Relaxed crystal structures

GeO2 (Ibam), relaxed in r2SCAN:
{"group": "Ibam", "cell": {"a": 5.13, "b": 11.282, "c": 9.637}, "sites": [["Ge", "4a", 0, 0, 0.25], ["Ge", "8j", 0.1284, 0.1678, 0], ["O", "8j", 0.2064, 0.8023, 0], ["O", "16k", 0.2072, 0.0869, 0.1482]]}

Ge2SiO6 (Ibam), relaxed in r2SCAN:
{"group": "Ibam", "cell": {"a": 5.166, "b": 11.198, "c": 9.37}, "sites": [["Si", "4a", 0, 0, 0.25], ["Ge", "8j", 0.1215, 0.1662, 0], ["O", "8j", 0.2088, 0.7995, 0], ["O", "16k", 0.1885, 0.0819, 0.1514]]}

Pb2SiO6 (Ibam), relaxed in r2SCAN:
{"group": "Ibam", "cell": {"a": 4.307, "b": 13.43, "c": 10.408}, "sites": [["Si", "4a", 0, 0, 0.25], ["Pb", "8j", 0.179, 0.1513, 0], ["O", "8j", 0.3193, 0.81, 0], ["O", "16k", 0.2292, 0.0686, 0.1625]]}
